Relaxed structures: amorphous SiO2/HfO2 with an oxide layer of 75% Ge and 25% Sn

Each slab has the added oxide between SiO2 below and HfO2 above. Learned potentials melted, quenched and relaxed it. DFT then relaxed only its middle, for up to 12 steps.

A slab (Ge6Hf24O112Si24Sn2), relaxed in r2SCAN:
168
Lattice="10.5 0 0 0 10.5 0 0 0 29" pbc="T T F"
O 6.755 5.609 5.284
O 3.919 6.022 5.274
O 9.316 6.219 5.292
O 10.026 8.776 5.291
O 8.464 3.611 5.459
O 1.366 6.71 5.457
O 8.96 0.891 5.673
Si 8.218 5.173 5.858
Si 10.4 7.28 5.859
O 2.693 2.35 5.971
O 5.055 3.831 6.025
Si 5.292 5.45 5.958
O 0.951 0.298 6.138
Si 9.948 10.167 6.141
Si 2.692 6.386 6.309
Si 8.991 2.382 6.378
Si 4.161 2.634 6.643
O 0.071 2.704 6.65
O 4.995 1.237 6.666
Si 1.38 1.749 6.737
O 3.12 7.67 7.203
O 5.401 6.365 7.325
O 5.299 9.043 7.277
O 2.547 5.173 7.402
O 8.339 5.241 7.477
O 10.437 7.407 7.489
O 9.418 9.768 7.639
O 8.08 2.36 7.732
Si 5.199 0.071 7.792
Si 4.609 7.704 7.86
O 3.86 3.095 8.165
O 1.715 1.569 8.3
O 6.625 0.3 8.499
Si 9.597 8.398 8.489
Si 3.162 4.442 8.729
O 3.906 0.121 8.77
O 8.208 7.57 8.758
Si 8.342 5.941 8.917
Si 7.822 1.332 9.029
Si 2.688 0.932 9.433
O 9.371 0.995 9.523
O 4.405 7.873 9.468
O 1.877 4.012 9.628
O 7.019 5.393 9.68
O 9.675 5.406 9.658
O 3.882 5.479 9.748
O 10.354 8.636 9.901
O 1.528 0.124 10.263
O 7.121 1.786 10.445
O 3.501 1.966 10.367
Si 3.518 6.922 10.445
O 1.915 7.202 10.537
Si 0.077 0.862 10.632
O 0.632 2.291 11.147
Si 1.579 3.594 11.16
O 5.526 3.915 11.25
Si 6.828 4.901 11.208
Si 0.559 7.862 11.171
Si 9.728 5.308 11.289
Si 4.301 2.823 11.5
O 8.363 4.537 11.712
O 9.9 6.856 11.705
O 9.815 0.168 11.877
O 0.587 4.661 11.861
Si 6.682 1.357 11.975
O 2.978 3.613 12.035
O 3.952 7.129 11.997
O 6.569 6.209 12.127
O 5.099 1.67 12.277
O 6.871 10.31 12.372
O 0.926 8.658 12.584
O 7.484 2.394 12.93
Ge 5.265 6.786 13.091
Ge 10.195 9.853 13.357
O 8.974 8.577 13.802
O 5.989 7.983 14.18
Sn 7.236 9.613 14.19
O 0.83 0.262 14.376
O 8.779 0.504 14.418
Ge 8.347 2.214 14.412
O 4.762 5.695 14.372
O 9.575 3.401 14.604
O 2.26 3.857 14.562
O 0.041 6.2 14.568
O 3.616 1.253 14.808
Sn 1.563 7.434 14.822
O 3.335 8.288 14.839
Hf 0.557 4.324 15.45
O 5.964 10.371 15.519
Ge 2.894 2.601 15.569
O 7.188 2.386 15.696
Hf 9.004 7.377 15.696
O 0.338 8.65 15.752
Hf 3.93 10.087 15.782
O 7.44 6.15 15.954
Hf 5.526 6.51 15.995
Ge 0.695 10.396 16.107
O 1.935 5.982 16.192
O 7.892 8.948 16.195
O 1.229 2.269 16.277
O 2.271 10.239 16.825
O 3.445 3.083 17.169
O 5.285 8.222 17.209
O 10.082 0.444 17.313
Si 7.233 2.623 17.286
O 4.392 5.858 17.515
O 9.948 7.046 17.477
Hf 6.557 9.854 17.494
O 4.715 0.39 17.578
O 6.041 3.614 17.631
O 0.329 4.358 17.556
O 8.559 3.333 17.785
O 7.399 1.156 18.089
Hf 1.547 6.053 18.146
Hf 1.602 2.664 18.273
Hf 4.553 4.131 18.791
O 2.57 7.591 18.801
O 7.945 9.233 18.91
O 2.463 4.421 18.988
Hf 4.456 7.503 19.016
Hf 9.317 0.412 19.113
O 2.592 1.239 19.151
Hf 9.329 4.392 19.165
Hf 9.135 7.602 19.235
Ge 4.239 0.688 19.333
O 8.1 5.903 19.286
O 10.433 2.326 19.562
O 5.127 9.511 19.592
O 5.117 2.222 19.667
O 5.28 5.813 19.746
O 0.172 5.962 19.69
O 10.396 9.335 19.654
O 4.105 0.586 21.303
O 9.356 0.591 21.301
O 4.109 4.087 21.304
O 9.359 4.092 21.302
O 4.111 7.592 21.306
O 9.363 7.584 21.304
O 1.38 0.585 21.497
O 6.63 0.587 21.5
O 1.384 4.087 21.499
O 6.634 4.088 21.498
O 1.389 7.585 21.497
O 6.636 7.585 21.499
Hf 0.266 2.337 21.784
Hf 5.516 2.337 21.787
Hf 0.268 5.837 21.788
Hf 5.52 5.836 21.788
Hf 0.269 9.334 21.784
Hf 5.517 9.335 21.788
Hf 2.852 0.585 22.886
Hf 8.101 0.587 22.885
Hf 2.852 4.084 22.887
Hf 8.103 4.087 22.887
Hf 2.855 7.585 22.889
Hf 8.105 7.585 22.887
O 1.702 2.334 23.313
O 4.143 2.336 23.256
O 6.953 2.338 23.314
O 9.393 2.339 23.253
O 1.705 5.836 23.317
O 4.146 5.834 23.257
O 6.956 5.836 23.316
O 9.397 5.836 23.259
O 1.704 9.334 23.313
O 4.146 9.337 23.261
O 6.955 9.335 23.314
O 9.395 9.338 23.252

A slab (Ge6Hf24O112Si24Sn2), relaxed in r2SCAN:
168
Lattice="10.5 0 0 0 10.5 0 0 0 29" pbc="T T F"
O 10.09 9.16 5.115
O 9.346 1.275 5.199
O 10.116 6.56 5.184
O 9.196 4.045 5.33
O 2.081 8.043 5.424
Si 0.441 7.893 5.696
O 7.469 5.895 5.865
Si 9.2 10.285 5.891
Si 9.087 5.543 5.976
O 4.703 9.292 6.014
O 7.614 9.796 5.987
Si 9.341 2.633 6.12
O 5.853 1.203 6.181
O 4.55 5.86 6.171
Si 3.198 8.731 6.496
Si 6.062 10.117 6.526
O 5.995 3.833 6.642
Si 6.083 5.442 6.638
O 0.166 2.857 7.022
Si 6.465 2.39 7.124
O 8.076 2.392 7.099
O 2.293 9.936 7.09
O 0.282 7.858 7.338
O 10.027 10.475 7.296
O 1.754 5.787 7.439
Si 3.392 6.002 7.372
O 9.614 5.577 7.552
O 3.493 7.612 7.649
Si 1.002 10.329 7.99
O 6.267 6.156 8.081
Si 0.398 6.431 8.148
O 6.15 9.936 8.143
O 3.85 4.76 8.342
O 1.461 1.271 8.571
O 6.029 2.026 8.642
Si 0.568 2.601 8.564
O 1.506 3.735 9.202
O 1.173 9.303 9.196
Si 6.075 0.558 9.318
Si 6.971 6.679 9.448
O 8.271 7.7 9.37
O 9.714 2.39 9.474
Si 2.919 4.36 9.686
O 0.121 6.688 9.723
O 4.674 0.454 10.099
O 7.478 0.402 10.15
O 7.543 5.337 10.192
O 2.576 5.838 10.211
O 5.864 7.563 10.252
Si 9.498 7.639 10.449
Ge 8.602 1.675 10.617
Si 1.3 9.299 10.778
O 3.47 3.54 10.992
O 7.414 2.866 11.118
O 10.207 8.986 11.083
O 2.221 0.044 11.259
O 2.109 8.067 11.364
Si 3.846 0.187 11.467
Si 7.655 4.431 11.531
Si 2.688 6.608 11.597
Si 5.281 7.896 11.732
O 8.864 7.038 11.817
O 9.659 1.009 11.856
O 4.231 6.719 12.039
O 4.553 9.321 11.98
O 9.027 4.306 12.423
O 4 1.451 12.458
O 6.497 5.045 12.485
Si 3.449 2.98 12.566
O 1.884 5.912 12.792
O 6.485 7.825 12.784
Si 8.063 7.695 13.04
O 1.995 3.062 13.314
Ge 9.418 0.191 13.405
O 8.472 9.206 13.496
O 4.397 3.802 13.593
Sn 8.835 3.296 14.112
Ge 5.857 4.609 14.055
O 0.404 10.285 14.223
O 8.52 1.372 14.285
Ge 2.004 6.651 14.381
O 8.255 6.754 14.353
O 0.616 7.683 14.453
O 3.499 7.574 14.584
O 7.073 3.674 14.874
Ge 1.65 3.618 14.981
O 10.388 3.618 15.202
O 5.573 5.808 15.289
Si 0.589 9.072 15.329
O 2.083 5.29 15.419
Ge 4.685 7.219 15.803
Sn 7.965 7.908 15.883
O 6.037 8.442 16.004
O 2.478 2.813 16.221
O 9.635 8.953 16.192
O 1.903 9.155 16.205
O 4.164 7.369 17.461
O 7.938 7.339 17.741
O 7.724 2.182 18.028
O 0.606 2.22 18.083
O 4.351 2.156 18.055
O 4.269 4.64 18.062
O 0.698 4.68 18.106
O 7.72 4.661 18.084
O 0.669 7.49 18.061
O 7.674 9.826 18.081
O 4.213 9.851 18.117
Hf 2.479 3.323 18.186
Hf 2.337 8.789 18.209
O 0.636 9.994 18.245
Hf 5.915 8.78 18.315
Hf 5.991 3.338 18.461
Hf 9.467 3.381 18.465
Hf 9.548 8.702 18.485
Hf 4.184 5.961 19.536
Hf 7.735 6.014 19.545
Hf 0.771 6.06 19.529
O 5.943 7.176 19.499
Hf 4.205 0.817 19.581
Hf 7.715 0.812 19.577
Hf 0.714 0.908 19.633
O 2.609 7.226 19.568
O 2.49 1.978 19.743
O 9.406 7.198 19.834
O 6.002 1.952 19.927
O 9.412 1.989 19.928
O 2.487 4.705 20.001
O 5.985 4.675 20.043
O 9.447 4.688 20.036
O 5.965 9.922 20.013
O 2.462 9.96 20.004
O 9.397 9.963 20.072
O 0.707 0.591 21.705
O 4.219 0.586 21.71
O 7.719 0.59 21.707
O 0.702 5.839 21.703
O 4.218 5.835 21.704
O 7.706 5.841 21.706
O 0.707 3.315 21.896
O 4.21 3.309 21.894
O 7.708 3.314 21.898
O 0.713 8.565 21.892
O 4.215 8.562 21.897
O 7.714 8.564 21.903
Hf 2.459 4.429 22.184
Hf 5.959 4.433 22.188
Hf 9.457 4.433 22.186
Hf 2.464 9.681 22.189
Hf 5.966 9.681 22.192
Hf 9.463 9.685 22.189
Hf 0.708 1.848 23.288
Hf 4.211 1.848 23.289
Hf 7.711 1.848 23.289
Hf 0.71 7.099 23.283
Hf 4.213 7.095 23.286
Hf 7.712 7.096 23.29
O 2.46 5.806 23.648
O 2.461 0.556 23.656
O 5.967 0.557 23.66
O 9.464 0.557 23.663
O 2.46 2.997 23.714
O 5.957 2.999 23.718
O 9.458 2.999 23.716
O 5.961 5.806 23.662
O 9.457 5.807 23.658
O 2.461 8.246 23.714
O 5.961 8.247 23.719
O 9.466 8.248 23.716

A slab (Ge6Hf24O112Si24Sn2), relaxed in r2SCAN:
168
Lattice="10.5 0 0 0 10.5 0 0 0 29" pbc="T T F"
O 8.869 8.301 5.185
O 10.175 5.834 5.306
O 0.759 0.532 5.442
O 6.502 7.397 5.432
O 6.655 10.052 5.435
O 0.396 3.266 5.488
O 6.299 2.237 5.572
O 8.28 4 5.587
O 0.887 8.255 5.747
Si 7.415 8.677 5.829
Si 10.03 7.358 5.873
Si 9.808 4.388 5.981
O 5.803 4.938 5.984
Si 6.811 3.659 6.178
Si 0.844 1.93 6.293
Si 6.358 0.833 6.416
Si 0.954 9.727 6.428
Si 6.037 6.415 6.627
O 2.39 1.992 6.856
O 4.859 0.7 7.132
O 2.43 9.941 7.096
O 7.738 0.859 7.315
O 4.779 7.23 7.269
O 9.678 7.114 7.436
O 10.222 1.77 7.493
O 7.6 8.695 7.472
O 10.159 9.803 7.45
Si 3.263 0.778 7.567
O 9.866 4.404 7.596
O 6.827 3.411 7.775
O 7.197 6.24 7.786
Si 9.21 0.554 7.962
Si 8.287 7.394 8.204
O 2.878 5.903 8.337
O 4.265 3.652 8.594
Si 3.914 7.117 8.612
O 1.642 3.804 8.841
Si 5.824 3.38 9.011
Si 0.046 3.968 9.033
O 2.853 8.348 8.963
Si 3.021 4.516 9.146
O 3.431 0.87 9.181
O 8.803 0.334 9.506
O 0.974 0.037 9.649
O 6.032 1.96 9.749
O 10.292 2.566 9.831
O 8.532 7.534 9.751
O 6.335 4.517 10.036
Si 1.813 9.111 9.972
O 4.671 6.908 10.064
O 10.14 5.059 10.157
O 0.628 8.092 10.366
Si 0.615 1.382 10.577
O 3.37 4.783 10.723
Si 3.256 0.708 10.802
Si 9.603 7.932 10.904
Si 8.729 0.222 11.127
O 2.067 1.767 11.207
O 2.788 9.682 11.15
Si 6.03 1.618 11.334
Si 4.25 5.997 11.366
O 4.604 0.943 11.642
Si 6.654 4.418 11.623
O 8.965 9.218 11.586
O 7.291 0.684 11.677
O 10.021 1.01 11.718
Si 9.709 5.194 11.739
O 8.207 4.585 11.896
O 9.575 6.789 12.002
O 6.159 2.986 12.178
O 5.627 5.566 12.201
O 3.348 6.595 12.591
O 0.248 4.711 12.845
O 8.381 8.58 14.242
O 1.254 0.505 14.278
O 9.391 2.282 14.37
O 8.752 5.809 14.413
Sn 3.992 6.156 14.394
O 5.439 7.524 14.516
Ge 0.599 2.04 14.724
Hf 0.125 5.643 14.683
Hf 7.366 7.017 14.938
O 0.85 7.537 14.909
O 1.246 3.725 15.035
O 4.515 4.405 15.004
O 7.033 3.625 15.128
O 7.214 0.644 15.284
Ge 8.009 2.257 15.462
Ge 8.194 9.712 15.537
Hf 1.256 9.393 15.601
O 3.219 9.493 15.714
O 3.444 6.864 16.144
O 9.792 10.148 16.077
Ge 5.674 4.035 16.316
Hf 4.828 8.63 16.33
O 7.022 8.577 16.359
O 0.699 1.914 16.506
O 6.741 5.761 16.518
O 10.194 5.011 16.625
O 5.59 2.365 16.877
Ge 0.757 3.676 17.006
O 8.434 2.067 17.18
O 1.172 9.974 17.701
O 2.095 4.45 17.847
O 5.197 10.07 17.816
O 4.868 4.74 17.888
O 1.235 7.109 17.909
Hf 10.084 0.877 17.969
O 4.981 7.47 18.018
Hf 6.635 1.153 18.106
Hf 3.133 6.295 18.149
O 8.333 10.265 18.172
O 8.659 7.141 18.256
Sn 6.737 6.449 18.402
O 0.281 2.81 18.647
Ge 10.289 6.691 18.789
O 6.489 2.598 19.363
O 3.122 8.034 19.352
Hf 4.893 9.168 19.617
Hf 1.577 9.302 19.555
O 3.309 2.748 19.652
O 6.704 8.077 19.657
Hf 1.675 3.716 19.827
Hf 5.014 3.756 19.752
O 10.284 8.22 19.792
Hf 8.392 9.083 19.767
O 10.315 0.252 19.903
O 0.023 5.376 19.888
O 6.617 0.039 19.999
O 3.182 5.337 19.975
O 6.491 5.338 19.966
O 3.231 10.43 20.02
O 1.464 1.936 21.585
O 4.968 1.931 21.584
O 8.473 1.935 21.588
O 1.468 7.187 21.597
O 4.97 7.182 21.593
O 8.476 7.184 21.593
O 1.471 4.66 21.793
O 4.968 4.655 21.782
O 8.473 4.658 21.788
O 1.472 9.906 21.785
O 4.973 9.905 21.779
O 8.476 9.907 21.782
Hf 3.223 0.522 22.064
Hf 6.724 0.522 22.068
Hf 10.223 0.526 22.071
Hf 3.221 5.773 22.08
Hf 6.721 5.773 22.074
Hf 10.222 5.776 22.081
Hf 1.47 3.184 23.175
Hf 4.969 3.184 23.17
Hf 8.47 3.187 23.174
Hf 1.473 8.44 23.18
Hf 4.974 8.438 23.174
Hf 8.475 8.438 23.175
O 3.218 1.891 23.535
O 6.72 1.891 23.541
O 10.22 1.893 23.545
O 6.725 7.142 23.545
O 3.222 4.333 23.607
O 6.717 4.333 23.597
O 10.22 4.335 23.607
O 3.223 7.145 23.551
O 10.222 7.146 23.555
O 3.226 9.587 23.598
O 6.724 9.585 23.596
O 10.224 9.589 23.602

A slab (Ge6Hf24O112Si24Sn2), relaxed in r2SCAN:
168
Lattice="10.5 0 0 0 10.5 0 0 0 29" pbc="T T F"
O 4.819 0.511 5.23
O 2.461 5.691 5.394
O 5.513 8.206 5.382
O 7.657 6.452 5.535
O 1.726 8.403 5.497
O 7.354 10.024 5.498
O 10.147 10.12 5.47
O 2.208 0.648 5.558
O 3.628 3.132 5.584
O 5.112 5.533 5.571
O 10.402 6.494 5.764
Si 5.764 9.775 5.825
Si 3.611 1.467 5.907
Si 3.704 4.766 5.997
Si 6.106 6.777 5.974
Si 1.471 6.856 6.032
Si 1.202 9.896 5.977
Si 8.765 9.824 6.315
Si 8.962 6.721 6.506
O 8.879 8.307 6.911
O 5.441 9.821 7.433
O 8.666 0.412 7.505
O 3.866 1.414 7.507
O 3.632 4.993 7.617
O 1.766 6.825 7.641
O 6.324 6.992 7.579
O 1.096 9.805 7.581
O 8.414 3.063 7.652
O 8.94 5.704 7.786
Si 5.03 0.634 8.324
Si 7.987 1.631 8.301
O 6.371 1.542 8.374
Si 3.048 6.274 8.462
Si 8.961 4.293 8.582
O 4.09 7.516 8.66
O 0.04 3.918 8.943
Si 5.651 7.27 9.012
O 1.055 1.437 9.213
Si 1.142 10.232 9.176
O 10.094 9.84 9.725
O 4.475 0.446 9.801
O 7.958 4.256 9.822
O 6.218 8.585 9.787
O 8.392 1.37 9.888
Si 0.8 2.85 9.901
O 2.618 5.92 9.963
O 6.005 6.019 10.033
O 2.187 9.598 10.106
Si 9.076 0.121 10.623
O 2.115 3.51 10.6
Si 7.192 5.239 10.827
O 10.236 2.805 11.141
Si 2.174 5.026 11.204
O 8.343 6.287 11.305
Si 6.507 9.012 11.301
O 8.021 9.596 11.335
Si 4.476 0.751 11.356
O 5.015 2.273 11.585
O 0.693 5.456 11.767
O 5.654 10.256 11.941
O 6.665 4.267 12.036
O 9.835 0.551 12.142
Ge 9.805 6.38 12.248
O 10.273 8.05 12.221
O 3.179 0.568 12.287
O 6.181 7.804 12.335
O 3.283 5.156 12.379
Si 5.822 3.062 12.713
Ge 10.432 2.32 12.759
Ge 10.115 9.502 13.115
O 3.5 8.635 13.307
Si 2.75 10.063 13.479
O 9.102 3.044 13.631
O 1.342 2.566 13.656
Ge 5.068 7.987 13.694
O 1.171 9.86 13.712
O 6.519 1.949 13.761
O 4.937 3.771 13.895
Si 3.849 5.058 13.904
O 9.321 5.967 13.866
O 4.736 6.384 14.271
O 8.832 9.639 14.261
Sn 7.14 0.115 14.467
Ge 9.082 4.46 14.701
O 5.924 9.134 14.736
O 3.169 0.276 14.868
O 2.7 4.651 14.917
O 7.56 4.317 15.461
Hf 1.47 3.245 15.66
Hf 6.191 2.961 15.84
O 10.404 4.473 15.872
O 7.757 1.212 15.978
O 0.384 1.607 16.004
Si 3.663 0.039 16.374
O 4.943 1.159 16.399
O 4.863 4.137 16.539
O 4.177 9.064 16.749
Hf 9.456 1.054 17.136
O 9.951 9.623 17.343
O 2.62 0.442 17.559
O 1.633 3.597 17.672
O 6.663 2.828 17.899
O 9.208 6.431 17.892
O 3.927 6.494 17.925
O 9.357 2.99 17.952
O 6.562 9.896 18.043
O 6.348 6.518 18.093
Hf 10.357 4.731 18.246
Hf 5.029 4.814 18.374
O 1.231 6.518 18.355
Sn 10.331 8.026 18.377
Hf 5.074 8.249 18.363
Hf 5.319 1.185 18.459
O 4.191 2.759 18.927
O 8.879 0.973 19.201
Ge 2.734 6.521 19.314
O 4.375 10.237 19.382
Hf 7.93 2.914 19.504
Hf 2.314 3.11 19.534
Hf 7.713 6.423 19.525
Hf 2.4 10.078 19.507
Hf 7.72 9.897 19.646
O 8.858 4.724 19.694
O 3.406 8.113 19.666
O 8.822 8.215 19.689
O 3.43 4.952 19.759
O 0.952 8.712 19.869
O 1.437 1.304 19.973
O 0.888 4.486 19.998
O 6.379 4.672 19.971
O 6.532 1.292 20.073
O 6.327 8.212 20.067
O 2.308 3.006 21.663
O 7.56 3.006 21.681
O 2.303 6.504 21.662
O 7.555 6.509 21.68
O 2.309 10.019 21.664
O 7.564 10.015 21.681
O 5.034 3.008 21.873
O 10.278 3.006 21.867
O 5.03 6.51 21.867
O 10.275 6.505 21.863
O 5.035 10.011 21.872
O 10.281 10.008 21.869
Hf 0.895 1.258 22.149
Hf 0.891 4.756 22.146
Hf 0.89 8.256 22.145
Hf 6.15 1.259 22.166
Hf 6.146 4.758 22.163
Hf 6.145 8.259 22.164
Hf 3.555 3.007 23.254
Hf 8.812 3.003 23.264
Hf 3.554 6.507 23.251
Hf 8.809 6.504 23.263
Hf 3.558 10.011 23.252
Hf 8.814 10.006 23.264
O 2.264 1.262 23.624
O 7.518 1.258 23.642
O 2.261 4.759 23.62
O 7.514 4.757 23.637
O 2.261 8.26 23.614
O 7.515 8.258 23.637
O 4.704 1.258 23.686
O 9.961 1.255 23.684
O 4.7 4.761 23.681
O 9.957 4.755 23.681
O 4.7 8.258 23.682
O 9.957 8.252 23.679

A slab (Ge6Hf24O112Si24Sn2), relaxed in r2SCAN:
168
Lattice="10.5 0 0 0 10.5 0 0 0 29" pbc="T T F"
O 3.032 5.545 5.175
O 1.016 7.548 5.209
O 3.666 2.724 5.251
O 10.329 9.98 5.4
O 8.821 7.913 5.476
O 4.324 0.111 5.636
O 6.169 8.656 5.599
O 1.853 0.997 5.782
O 6.963 6.157 5.839
O 3.54 8.05 5.837
O 9.912 2.078 5.896
Si 3.625 4.202 5.941
Si 2.386 6.914 5.856
Si 10.304 8.427 5.878
Si 3.38 1.358 6.103
Si 7.364 7.682 6.143
Si 0.332 0.782 6.218
Si 4.714 9.126 6.181
O 7.902 3.769 6.328
O 5.187 4.408 6.308
O 10.488 4.592 6.62
Si 6.7 4.818 6.685
Si 9.413 3.357 6.763
O 2.556 3.998 7.164
O 1.871 6.428 7.34
O 10.494 8.426 7.508
Si 1.29 4.928 7.576
O 3.558 1.579 7.71
O 7.48 7.823 7.742
O 0.295 0.471 7.822
O 4.841 9.188 7.782
O 9.469 2.91 8.324
O 6.757 5.049 8.297
Si 10.331 9.633 8.597
O 4.723 3.605 8.924
Si 4.246 2.063 9.066
O 0.897 4.531 9.086
O 8.821 9.592 9.167
O 5.326 0.874 9.345
Si 7.689 8.416 9.264
Si 4.997 9.772 9.28
Si 5.89 4.516 9.537
Si 10.377 3.367 9.608
O 0.958 9.453 9.691
O 6.31 9.024 9.851
O 3.645 9.433 10.11
O 0.647 2.107 10.276
O 3.242 2.091 10.298
O 5.309 5.758 10.395
O 6.729 3.527 10.517
O 8.172 7.387 10.454
O 9.576 4.045 10.82
Si 2.146 9.413 10.753
Si 1.957 1.808 11.19
O 1.824 8.011 11.47
O 1.969 0.259 11.668
Si 5.231 5.975 12.017
Si 6.549 3.318 12.11
Si 7.986 7.126 12.06
O 2.077 2.836 12.435
Si 9.235 4.239 12.376
O 6.386 7.063 12.414
O 5.728 1.993 12.527
O 8.699 5.75 12.516
O 3.731 6.298 12.468
O 5.684 4.56 12.675
O 8.02 3.246 12.765
Ge 2.386 7.312 12.939
O 8.714 8.245 12.989
O 10.431 3.917 13.42
O 3.062 8.702 13.698
Si 1.361 3.245 13.823
O 1.054 6.665 13.822
O 4.769 0.037 14.097
Ge 5.489 1.579 14.197
Ge 9.265 8.648 14.583
O 0.15 9.669 14.583
O 1.329 1.909 14.718
O 2.144 4.401 14.701
Si 3.934 9.385 14.833
O 7.048 1.745 14.98
O 4.798 5.605 14.961
O 4.403 2.47 15.202
O 7.904 9.605 15.178
O 5.06 8.422 15.443
Hf 0.797 5.985 15.706
Hf 1.114 0.335 15.828
Sn 3.827 4.178 15.871
O 9.725 7.463 15.869
Ge 7.97 0.64 15.964
Ge 5.417 6.825 15.97
O 2.913 9.877 16.014
O 9.609 1.221 16.286
O 10.373 4.294 16.412
O 2.341 6.967 16.371
O 6.982 6.951 16.641
O 2.631 4.12 17.425
O 7.229 1.071 17.518
O 5.2 4.34 17.516
O 1.4 1.389 17.615
Hf 9.87 2.854 17.596
O 4.603 6.877 17.63
O 0.842 9.327 17.686
Hf 2.866 8.135 17.931
O 8.077 9.293 17.867
Sn 9.707 8.089 17.962
O 8.036 3.655 18.073
O 0.42 6.502 18.072
O 4.616 9.292 18.14
O 4.228 1.9 18.164
Hf 6.167 2.7 18.241
Hf 6.404 7.973 18.372
Ge 2.537 2.643 18.541
O 0.856 3.331 18.895
O 8.321 6.989 18.859
O 9.627 1.279 19.201
Hf 4.464 5.377 19.225
O 2.784 6.59 19.33
Hf 7.953 0.148 19.418
Hf 0.894 0.152 19.395
Hf 4.393 0.262 19.496
Hf 1.121 5.24 19.453
Hf 7.859 5.198 19.481
O 6.216 1.308 19.741
O 6.084 6.482 19.677
O 2.608 9.337 19.762
O 2.563 1.348 19.851
O 2.95 4.024 19.901
O 6.131 3.975 19.883
O 9.793 9.259 19.874
O 9.695 4.641 19.97
O 6.377 9.291 19.956
O 0.968 5.235 21.564
O 4.478 5.234 21.56
O 7.974 5.234 21.564
O 0.972 10.488 21.564
O 4.479 10.489 21.559
O 7.982 10.484 21.568
O 4.481 7.964 21.744
O 0.972 2.71 21.753
O 4.475 2.713 21.753
O 7.973 2.706 21.753
O 0.977 7.963 21.756
O 7.982 7.959 21.755
Hf 2.723 3.831 22.046
Hf 6.226 3.831 22.047
Hf 9.722 3.829 22.046
Hf 2.729 9.082 22.042
Hf 6.233 9.082 22.042
Hf 9.729 9.082 22.053
Hf 0.975 1.246 23.145
Hf 4.477 1.247 23.142
Hf 7.975 1.246 23.148
Hf 0.973 6.496 23.145
Hf 4.476 6.499 23.137
Hf 7.976 6.494 23.146
O 2.724 5.21 23.51
O 6.227 5.209 23.516
O 9.724 5.205 23.516
O 2.731 10.458 23.51
O 6.227 10.459 23.512
O 9.73 10.457 23.525
O 2.724 2.399 23.573
O 6.224 2.4 23.577
O 9.723 2.398 23.573
O 2.73 7.649 23.567
O 6.224 7.65 23.568
O 9.726 7.647 23.581
